Relaxed structures: P42/nmc Zn3P2(001) on Pm-3m BaSnO3(100)

1 cell of Zn3P2(001) on 4 of BaSnO3(100), with [010] along [010]; the film is strained by +3.1% and +3.1% in the plane and −3.0% along its normal. The learned potential PET-MAD placed the film on the substrate, for up to three pairs of terminations. DFT then relaxed up to 6 Å on each side of the interface, with the rest of the substrate held and the rest of the film rigid, and the same atoms of each slab alone.

The interface (20 Ba, 60 O, 32 P, 20 Sn and 48 Zn atoms), relaxed in r2SCAN+rVV10:
180
Lattice="8.2465 0 0 0 8.2465 0 0 0 57.6" pbc="T T F"
O 2.059 2.06 7.043
O 6.182 2.06 7.043
O 2.059 6.183 7.043
O 6.182 6.183 7.043
Ba 0.001 4.122 7.167
Ba 4.125 4.122 7.167
Ba 0.001 8.245 7.167
Ba 4.125 8.245 7.167
O 0 2.06 9.103
Sn 2.061 2.059 9.081
O 4.123 2.06 9.103
Sn 6.184 2.059 9.081
O 2.062 4.122 9.103
O 6.185 4.122 9.103
O 0 6.183 9.103
Sn 2.061 6.183 9.081
O 4.123 6.183 9.103
Sn 6.184 6.183 9.081
O 2.062 8.245 9.103
O 6.185 8.245 9.103
O 2.061 2.062 11.152
O 6.184 2.062 11.152
Ba 4.121 4.12 11.181
Ba 8.244 4.12 11.181
O 2.061 6.185 11.152
O 6.184 6.185 11.152
Ba 4.121 8.244 11.181
Ba 8.244 8.244 11.181
O 2.062 0 13.215
O 6.185 0 13.215
O 0 2.062 13.215
Sn 2.062 2.062 13.215
O 4.123 2.062 13.215
Sn 6.185 2.062 13.215
O 2.062 4.123 13.215
O 6.185 4.123 13.215
O 0 6.185 13.215
Sn 2.062 6.185 13.215
O 4.123 6.185 13.215
Sn 6.185 6.185 13.215
Ba 0 0 15.277
Ba 4.123 0 15.277
O 2.062 2.062 15.277
O 6.185 2.062 15.277
Ba 0 4.123 15.277
Ba 4.123 4.123 15.277
O 2.062 6.185 15.277
O 6.185 6.185 15.277
O 2.062 0 17.339
O 6.185 0 17.339
O 0 2.062 17.339
Sn 2.062 2.062 17.339
O 4.123 2.062 17.339
Sn 6.185 2.062 17.339
O 2.062 4.123 17.339
O 6.185 4.123 17.339
O 0 6.185 17.339
Sn 2.062 6.185 17.339
O 4.123 6.185 17.339
Sn 6.185 6.185 17.339
Ba 0 0 19.4
Ba 4.123 0 19.4
O 2.062 2.062 19.4
O 6.185 2.062 19.4
Ba 0 4.123 19.4
Ba 4.123 4.123 19.4
O 2.062 6.185 19.4
O 6.185 6.185 19.4
O 4.122 2.067 21.401
O 6.192 4.122 21.438
O 8.245 6.184 21.436
O 0 2.057 21.527
Sn 2.064 2.059 21.455
Sn 6.181 2.062 21.454
O 2.052 4.121 21.453
Sn 2.045 6.177 21.468
O 4.12 6.174 21.501
Sn 6.197 6.176 21.463
O 2.06 8.239 21.46
O 6.186 8.239 21.469
Ba 4.122 8.229 23.444
O 2.186 2.072 23.512
O 6.056 2.104 23.504
Ba 4.12 4.159 23.493
O 1.979 6.147 23.549
O 6.251 6.127 23.538
Ba 8.241 4.114 23.561
Ba 0.002 8.206 23.582
O 6.136 0.034 25.408
O 4.107 6.367 25.436
O 2.149 0.035 25.501
O 0.001 2.045 25.532
Sn 2.059 2.049 25.541
Sn 6.185 2.046 25.533
O 2.17 4.049 25.519
O 6.073 4.052 25.527
Sn 2.071 6.102 25.631
Sn 6.15 6.116 25.607
O 8.238 6.218 25.681
O 4.129 1.72 26.075
Zn 4.07 8.043 26.791
Zn 8.191 6.982 27.646
P 5.935 6.837 28.083
P 2.166 6.815 28.151
Zn 6.038 5.101 29.644
Zn 6.126 0.323 29.69
Zn 2.058 5.147 29.815
Zn 2.049 0.249 29.852
P 8.126 4.68 30.674
P 4.117 0.599 30.821
P 8.163 0.654 30.755
P 4.091 4.591 30.8
Zn 0.296 2.701 31.901
Zn 3.835 6.711 31.932
Zn 0.19 6.754 31.862
Zn 3.764 2.605 32.015
Zn 6.191 4.644 32.44
Zn 6.246 0.593 32.538
P 1.973 6.745 33.453
P 6.1 6.731 33.48
P 1.974 2.621 33.574
P 6.099 2.636 33.597
Zn 1.961 0.528 34.615
Zn 1.985 4.715 34.616
Zn 7.888 6.717 34.993
Zn 4.307 6.789 34.995
Zn 7.896 2.601 35.12
Zn 4.298 2.653 35.123
P 8.175 0.49 36.255
P 3.956 0.552 36.262
P 8.238 4.705 36.257
P 4.021 4.769 36.256
Zn 6.07 0.827 37.398
Zn 6.127 4.432 37.397
Zn 1.937 0.839 37.525
Zn 2.011 4.42 37.523
Zn 8.196 6.741 37.896
Zn 4.007 6.76 37.898
P 6.101 2.631 38.939
P 6.103 6.753 38.939
P 1.978 2.632 39.056
P 1.978 6.753 39.056
Zn 4.072 2.616 40.096
Zn 8.13 2.639 40.096
Zn 6.136 0.292 40.476
Zn 6.061 4.957 40.468
Zn 2.001 0.305 40.602
Zn 1.945 4.95 40.598
P 4.116 0.579 41.736
P 8.144 0.645 41.741
P 4.053 4.61 41.739
P 8.079 4.672 41.738
Zn 3.771 6.721 42.875
Zn 0.168 6.776 42.879
Zn 3.762 2.591 42.999
Zn 0.181 2.663 43.006
Zn 6.104 0.597 43.384
Zn 6.08 4.656 43.38
P 1.971 6.745 44.419
P 6.096 6.749 44.423
P 1.974 2.621 44.535
P 6.095 2.628 44.538
Zn 1.983 0.524 45.519
Zn 1.99 4.719 45.515
Zn 4.25 2.641 46.048
Zn 7.949 2.625 46.042
Zn 7.859 6.746 46.025
Zn 4.345 6.771 46.034
P 3.963 0.542 47.229
P 8.223 0.522 47.221
P 3.972 4.747 47.228
P 8.227 4.728 47.222
Zn 6.098 0.959 48.046
Zn 6.099 4.317 48.05
Zn 1.966 0.981 48.342
Zn 1.976 4.317 48.34
P 6.101 2.639 49.743
P 1.977 2.658 50.004
Zn 4.081 2.578 50.553
Zn 8.12 2.586 50.553

The strained slab of P42/nmc Zn3P2(001) alone (32 P and 48 Zn atoms), relaxed in r2SCAN+rVV10:
80
Lattice="8.2465 0 0 0 8.2465 0 0 0 38.4" pbc="T T F"
Zn 0.03 6.707 7.598
Zn 4.094 6.714 7.637
P 6.189 6.729 8.199
P 2.055 6.725 8.381
Zn 6.218 0.147 9.877
Zn 6.207 5.065 9.877
Zn 1.997 0.131 10.095
Zn 1.993 5.077 10.097
P 4.157 0.57 10.916
P 4.149 4.614 10.915
P 8.181 0.598 11.018
P 8.172 4.624 11.018
Zn 3.669 2.59 12.064
Zn 3.8 6.716 12.074
Zn 0.189 2.613 12.237
Zn 0.137 6.733 12.17
Zn 5.897 0.572 12.734
Zn 5.892 4.623 12.731
P 2.038 6.718 13.66
P 6.161 6.72 13.683
P 2.043 2.595 13.773
P 6.166 2.598 13.798
Zn 2.03 0.501 14.815
Zn 2.054 4.689 14.816
Zn 7.956 6.69 15.192
Zn 4.376 6.762 15.195
Zn 4.367 2.627 15.322
Zn 7.964 2.575 15.319
P 4.025 0.525 16.461
P 8.244 0.463 16.454
P 0.06 4.679 16.456
P 4.09 4.742 16.455
Zn 6.139 0.8 17.598
Zn 6.196 4.406 17.596
Zn 2.005 0.812 17.725
Zn 2.08 4.394 17.722
Zn 0.018 6.714 18.096
Zn 4.076 6.734 18.098
P 6.17 2.604 19.138
P 6.171 6.727 19.139
P 2.047 2.606 19.256
P 2.047 6.726 19.256
Zn 4.141 2.589 20.295
Zn 8.199 2.612 20.295
Zn 6.205 0.266 20.675
Zn 6.13 4.931 20.668
Zn 2.069 0.278 20.801
Zn 2.013 4.924 20.797
P 4.185 0.552 21.936
P 8.213 0.618 21.941
P 4.121 4.583 21.938
P 8.148 4.646 21.937
Zn 0.237 6.749 23.078
Zn 3.84 6.694 23.074
Zn 0.25 2.636 23.205
Zn 3.831 2.564 23.199
Zn 6.173 0.57 23.583
Zn 6.149 4.63 23.579
P 2.04 6.718 24.619
P 6.165 6.723 24.623
P 2.043 2.595 24.734
P 6.164 2.601 24.737
Zn 2.052 0.497 25.719
Zn 2.059 4.692 25.714
Zn 4.318 2.614 26.248
Zn 8.018 2.599 26.241
Zn 4.414 6.744 26.234
Zn 7.928 6.719 26.225
P 0.045 0.496 27.421
P 4.032 0.516 27.429
P 0.049 4.701 27.422
P 4.041 4.721 27.428
Zn 6.167 0.932 28.245
Zn 6.168 4.29 28.25
Zn 2.034 0.955 28.541
Zn 2.045 4.29 28.54
P 6.17 2.612 29.943
P 2.046 2.631 30.204
Zn 4.15 2.551 30.753
Zn 8.189 2.559 30.753

The interface (20 Ba, 60 O, 32 P, 20 Sn and 48 Zn atoms), relaxed in r2SCAN+rVV10:
180
Lattice="8.2465 0 0 0 8.2465 0 0 0 57.6" pbc="T T F"
Sn 2.06 2.06 6.881
O 4.122 2.059 6.863
Sn 6.183 2.06 6.881
O 8.245 2.059 6.863
O 2.064 4.122 6.863
O 6.187 4.122 6.863
Sn 2.06 6.184 6.881
O 4.122 6.182 6.863
Sn 6.183 6.184 6.881
O 8.245 6.182 6.863
O 2.064 8.245 6.863
O 6.187 8.245 6.863
O 2.062 2.061 8.908
O 6.185 2.061 8.908
Ba 4.122 4.12 8.854
Ba 8.245 4.12 8.854
O 2.062 6.184 8.908
O 6.185 6.184 8.908
Ba 4.122 8.243 8.854
Ba 8.245 8.243 8.854
O 0.001 2.061 10.964
Sn 2.062 2.06 10.969
O 4.124 2.061 10.964
Sn 6.186 2.06 10.969
O 2.064 4.122 10.964
O 6.187 4.122 10.964
O 0.001 6.184 10.964
Sn 2.062 6.183 10.969
O 4.124 6.184 10.964
Sn 6.186 6.183 10.969
O 2.064 8.245 10.964
O 6.187 8.245 10.964
Ba 0 0 13.024
Ba 4.123 0 13.024
O 2.062 2.062 13.024
O 6.185 2.062 13.024
Ba 0 4.123 13.024
Ba 4.123 4.123 13.024
O 2.062 6.185 13.024
O 6.185 6.185 13.024
O 2.062 0 15.086
O 6.185 0 15.086
O 0 2.062 15.086
Sn 2.062 2.062 15.086
O 4.123 2.062 15.086
Sn 6.185 2.062 15.086
O 2.062 4.123 15.086
O 6.185 4.123 15.086
O 0 6.185 15.086
Sn 2.062 6.185 15.086
O 4.123 6.185 15.086
Sn 6.185 6.185 15.086
Ba 0 0 17.147
Ba 4.123 0 17.147
O 2.062 2.062 17.147
O 6.185 2.062 17.147
Ba 0 4.123 17.147
Ba 4.123 4.123 17.147
O 2.062 6.185 17.147
O 6.185 6.185 17.147
O 2.062 0 19.209
O 6.185 0 19.209
O 0 2.062 19.209
Sn 2.062 2.062 19.209
O 4.123 2.062 19.209
Sn 6.185 2.062 19.209
O 2.062 4.123 19.209
O 6.185 4.123 19.209
O 0 6.185 19.209
Sn 2.062 6.185 19.209
O 4.123 6.185 19.209
Sn 6.185 6.185 19.209
Ba 0.001 0 21.246
Ba 4.124 -0.001 21.247
Ba 0.001 4.125 21.246
Ba 4.124 4.126 21.246
O 2.054 2.063 21.271
O 6.194 2.063 21.271
O 2.065 6.185 21.272
O 6.183 6.185 21.272
O 2.066 0.016 23.345
O 6.184 0.015 23.343
Sn 2.065 2.063 23.332
O 4.125 2.067 23.346
Sn 6.185 2.063 23.331
O 2.059 4.111 23.346
O 6.191 4.111 23.346
O 0.001 6.191 23.294
Sn 2.062 6.187 23.334
O 4.125 6.184 23.303
Sn 6.187 6.187 23.334
O 0.002 2.06 23.386
Ba 0.002 4.202 25.312
Ba 4.125 4.198 25.31
Ba 0.002 8.178 25.314
Ba 4.125 8.179 25.312
O 2.095 2.059 25.396
O 6.158 2.059 25.393
O 2.057 6.187 25.358
O 6.192 6.188 25.358
Zn 2.085 2.077 27.323
Zn 6.172 2.079 27.318
P 0.004 2.092 28.217
P 4.13 2.092 28.296
Zn 8.23 0.458 29.893
Zn 8.24 3.729 29.892
Zn 4.18 0.507 30.054
Zn 4.183 3.683 30.051
P 2.05 4.211 30.91
P 2.043 8.242 30.914
P 6.248 4.198 30.981
P 6.241 8.22 30.983
Zn 2.377 2.103 32.065
Zn 6.031 2.088 32.132
Zn 2.505 6.229 32.065
Zn 5.96 6.207 32.185
Zn 0.218 0.002 32.694
Zn 0.228 4.201 32.692
P 0.029 2.103 33.671
P 4.153 2.092 33.652
P 0.024 6.224 33.786
P 4.152 6.215 33.761
Zn 4.163 0.062 34.804
Zn 4.139 4.121 34.803
Zn 1.819 2.063 35.18
Zn 6.485 2.135 35.183
Zn 1.827 6.194 35.307
Zn 6.476 6.246 35.31
P 2.169 0.052 36.444
P 6.199 0.116 36.443
P 2.106 4.083 36.442
P 6.134 4.145 36.449
Zn 0.001 4.42 37.586
Zn 0.058 8.026 37.584
Zn 4.114 4.432 37.712
Zn 4.189 8.014 37.71
Zn 2.127 2.087 38.084
Zn 6.185 2.107 38.086
P 0.034 2.1 39.126
P 0.033 6.224 39.126
P 4.156 2.099 39.244
P 4.156 6.225 39.243
Zn 2.062 6.232 40.283
Zn 6.249 6.209 40.283
Zn 8.239 0.304 40.656
Zn 0.067 3.885 40.663
Zn 4.122 0.297 40.785
Zn 4.178 3.898 40.789
P 2.01 0.019 41.925
P 2.075 4.238 41.929
P 6.294 4.172 41.924
P 6.23 8.203 41.926
Zn 2.346 2.123 43.066
Zn 5.949 2.068 43.062
Zn 5.939 6.184 43.187
Zn 2.359 6.256 43.193
Zn 0.011 0.003 43.567
Zn 0.036 4.19 43.571
P 0.027 2.096 44.611
P 4.149 2.091 44.606
P 0.026 6.221 44.725
P 4.152 6.215 44.722
Zn 4.168 0.066 45.702
Zn 4.161 4.117 45.706
Zn 1.79 2.093 46.212
Zn 6.523 2.117 46.222
Zn 1.881 6.218 46.229
Zn 6.427 6.234 46.236
P 2.158 0.074 47.41
P 6.15 0.094 47.416
P 2.154 4.116 47.408
P 6.141 4.136 47.416
Zn 0.03 4.552 48.233
Zn 0.03 7.91 48.238
Zn 4.143 4.574 48.529
Zn 4.154 7.91 48.528
P 0.032 6.232 49.931
P 4.155 6.251 50.191
Zn 2.051 6.179 50.74
Zn 6.259 6.171 50.741

The interface (20 Ba, 60 O, 32 P, 20 Sn and 48 Zn atoms), relaxed in r2SCAN+rVV10:
180
Lattice="8.2465 0 0 0 8.2465 0 0 0 56" pbc="T T F"
O 2.059 2.06 6.962
O 6.182 2.06 6.962
O 2.059 6.183 6.962
O 6.182 6.183 6.962
Ba 0.001 4.122 7.086
Ba 4.125 4.122 7.086
Ba 0.001 8.245 7.086
Ba 4.125 8.245 7.086
O 0 2.06 9.023
Sn 2.061 2.059 9.001
O 4.123 2.06 9.023
Sn 6.184 2.059 9.001
O 2.062 4.122 9.023
O 6.185 4.122 9.023
O 0 6.183 9.023
Sn 2.061 6.183 9.001
O 4.123 6.183 9.023
Sn 6.184 6.183 9.001
O 2.062 8.245 9.023
O 6.185 8.245 9.023
O 2.061 2.062 11.072
O 6.184 2.062 11.072
Ba 4.121 4.12 11.101
Ba 8.244 4.12 11.101
O 2.061 6.185 11.072
O 6.184 6.185 11.072
Ba 4.121 8.244 11.101
Ba 8.244 8.244 11.101
O 2.062 0 13.135
O 6.185 0 13.135
O 0 2.062 13.135
Sn 2.062 2.062 13.135
O 4.123 2.062 13.135
Sn 6.185 2.062 13.135
O 2.062 4.123 13.135
O 6.185 4.123 13.135
O 0 6.185 13.135
Sn 2.062 6.185 13.135
O 4.123 6.185 13.135
Sn 6.185 6.185 13.135
Ba 0 0 15.197
Ba 4.123 0 15.197
O 2.062 2.062 15.197
O 6.185 2.062 15.197
Ba 0 4.123 15.197
Ba 4.123 4.123 15.197
O 2.062 6.185 15.197
O 6.185 6.185 15.197
O 2.062 0 17.259
O 6.185 0 17.259
O 0 2.062 17.259
Sn 2.062 2.062 17.259
O 4.123 2.062 17.259
Sn 6.185 2.062 17.259
O 2.062 4.123 17.259
O 6.185 4.123 17.259
O 0 6.185 17.259
Sn 2.062 6.185 17.259
O 4.123 6.185 17.259
Sn 6.185 6.185 17.259
Ba 0 0 19.32
Ba 4.123 0 19.32
O 2.062 2.062 19.32
O 6.185 2.062 19.32
Ba 0 4.123 19.32
Ba 4.123 4.123 19.32
O 2.062 6.185 19.32
O 6.185 6.185 19.32
O 2.062 8.245 21.343
O 6.185 8.243 21.34
O 0.001 2.079 21.363
Sn 2.062 2.053 21.369
O 4.123 2.079 21.363
Sn 6.185 2.051 21.364
O 2.062 4.134 21.399
O 6.185 4.132 21.4
O 0.002 6.184 21.398
Sn 2.062 6.202 21.396
O 4.122 6.184 21.398
Sn 6.185 6.201 21.399
O 2.062 1.963 23.41
O 6.186 1.953 23.399
Ba -0.001 4.115 23.358
Ba 4.125 4.117 23.359
Ba 4.126 0.014 23.474
Ba 8.245 0.013 23.474
O 2.063 6.304 23.494
O 6.186 6.298 23.499
O 2.061 4.144 25.136
O 6.187 4.13 25.129
O 4.132 2.086 25.348
O 8.239 2.083 25.35
Sn 6.186 2.203 25.434
Sn 2.062 2.215 25.456
O 6.186 0.046 25.565
O 2.064 0.054 25.557
Sn 6.187 6.037 25.588
Sn 2.062 6.055 25.568
O 0.001 6.384 25.714
O 4.125 6.38 25.713
P 2.063 0.192 27.244
P 6.184 0.24 27.255
Zn 4.136 7.421 27.519
Zn 8.236 7.428 27.523
Zn 2.053 2.218 28.455
Zn 6.195 6.022 28.478
Zn 2.064 6.105 28.505
Zn 6.195 2.221 28.599
P 4.084 2.297 29.633
P 0.039 2.286 29.651
P 0.012 6.324 29.749
P 4.125 6.337 29.746
Zn 4.479 0.243 30.828
Zn 7.935 0.225 30.851
Zn 7.979 4.243 30.887
Zn 4.449 4.255 30.852
Zn 2.089 6.445 31.343
Zn 2.109 2.283 31.378
P 6.191 4.338 32.417
P 2.064 4.371 32.396
P 2.063 0.234 32.47
P 6.189 0.219 32.488
Zn 6.2 2.313 33.531
Zn 6.176 6.372 33.53
Zn 3.856 4.314 33.907
Zn 0.276 4.386 33.91
Zn 3.864 0.199 34.035
Zn 0.267 0.251 34.037
P 4.207 2.303 35.172
P 8.236 2.366 35.171
P 4.144 6.334 35.17
P 8.171 6.396 35.177
Zn 2.096 2.03 36.311
Zn 2.038 6.671 36.313
Zn 6.226 2.018 36.438
Zn 6.152 6.683 36.44
Zn 4.164 4.338 36.811
Zn 8.222 4.358 36.813
P 2.07 0.228 37.853
P 2.071 4.351 37.854
P 6.193 0.23 37.971
P 6.193 4.35 37.971
Zn 0.04 0.213 39.011
Zn 4.099 0.236 39.01
Zn 2.03 2.555 39.383
Zn 2.104 6.136 39.391
Zn 6.16 2.548 39.513
Zn 6.215 6.149 39.516
P 0.021 2.208 40.653
P 4.047 2.27 40.652
P 0.084 6.423 40.651
P 4.113 6.489 40.656
Zn 7.986 4.318 41.789
Zn 4.383 4.373 41.793
Zn 7.977 0.189 41.914
Zn 4.397 0.26 41.92
Zn 2.049 2.254 42.294
Zn 2.073 6.441 42.299
P 2.064 4.347 43.338
P 6.186 4.342 43.334
P 6.189 0.219 43.449
P 2.063 0.225 43.453
Zn 6.113 2.301 44.406
Zn 6.125 6.385 44.493
Zn 0.219 4.422 44.865
Zn 3.869 4.377 44.889
Zn 3.808 0.137 45.036
Zn 0.263 0.19 44.999
P 4.165 2.248 46.082
P 8.203 2.304 46.087
P 4.196 6.375 46.188
P 8.161 6.425 46.164
Zn 2.084 2.852 46.938
Zn 2.035 5.899 47.022
Zn 6.149 2.747 47.19
Zn 6.201 5.848 47.343
Zn -0.001 3.454 48.462
Zn 4.116 3.61 48.609
P 2.029 4.403 48.827
P 6.214 4.294 49.089

The strained slab of P42/nmc Zn3P2(001) alone (32 P and 48 Zn atoms), relaxed in r2SCAN+rVV10:
80
Lattice="8.2465 0 0 0 8.2465 0 0 0 35.84" pbc="T T F"
P 2.137 0.271 6.734
Zn 8.228 8 6.898
P 6.089 0.327 6.952
Zn 4.104 7.54 7.41
Zn 2.05 1.818 8.502
Zn 1.917 6.996 8.622
Zn 6.201 1.827 8.763
Zn 6.293 7.088 8.849
P 4.06 2.371 9.621
P 0.066 2.32 9.668
P 4.086 6.505 9.693
P 0.036 6.414 9.811
Zn 4.477 4.393 10.727
Zn 4.399 0.37 10.916
Zn 8.009 4.311 10.865
Zn 8.042 0.313 10.965
Zn 2.164 2.377 11.346
Zn 2.088 6.518 11.435
P 2.071 4.433 12.415
P 6.171 4.411 12.377
P 2.079 0.338 12.49
P 6.19 0.29 12.49
Zn 6.201 2.384 13.533
Zn 6.177 6.443 13.532
Zn 3.857 4.386 13.909
Zn 0.276 4.457 13.911
Zn 0.267 0.322 14.039
Zn 3.865 0.27 14.036
P 4.207 2.374 15.173
P 8.237 2.438 15.172
P 4.144 6.405 15.171
P 8.172 6.467 15.178
Zn 2.096 2.101 16.313
Zn 2.039 6.742 16.314
Zn 6.227 2.089 16.439
Zn 6.152 6.754 16.441
Zn 4.165 4.409 16.812
Zn 8.223 4.429 16.815
P 2.071 0.299 17.855
P 2.072 4.422 17.855
P 6.194 0.301 17.972
P 6.194 4.422 17.973
Zn 0.041 0.284 19.012
Zn 4.099 0.308 19.012
Zn 2.03 2.626 19.385
Zn 2.105 6.208 19.392
Zn 6.16 2.619 19.514
Zn 6.216 6.22 19.518
P 0.022 2.279 20.655
P 4.048 2.341 20.654
P 0.085 6.494 20.652
P 4.113 6.56 20.657
Zn 4.384 4.445 21.795
Zn 7.987 4.39 21.791
Zn 4.397 0.332 21.922
Zn 7.978 0.26 21.916
Zn 2.05 2.325 22.296
Zn 2.074 6.512 22.3
P 2.065 4.418 23.34
P 6.187 4.413 23.335
P 2.064 0.297 23.454
P 6.19 0.29 23.451
Zn 6.114 2.372 24.408
Zn 6.125 6.457 24.495
Zn 3.87 4.449 24.891
Zn 0.22 4.494 24.866
Zn 3.808 0.208 25.037
Zn 0.264 0.261 25.001
P 4.165 2.319 26.083
P 8.203 2.376 26.088
P 4.196 6.446 26.19
P 8.162 6.497 26.165
Zn 2.085 2.923 26.94
Zn 2.036 5.97 27.024
Zn 6.15 2.819 27.192
Zn 6.202 5.919 27.344
Zn 0 3.526 28.463
Zn 4.117 3.682 28.61
P 2.029 4.474 28.829
P 6.215 4.366 29.09
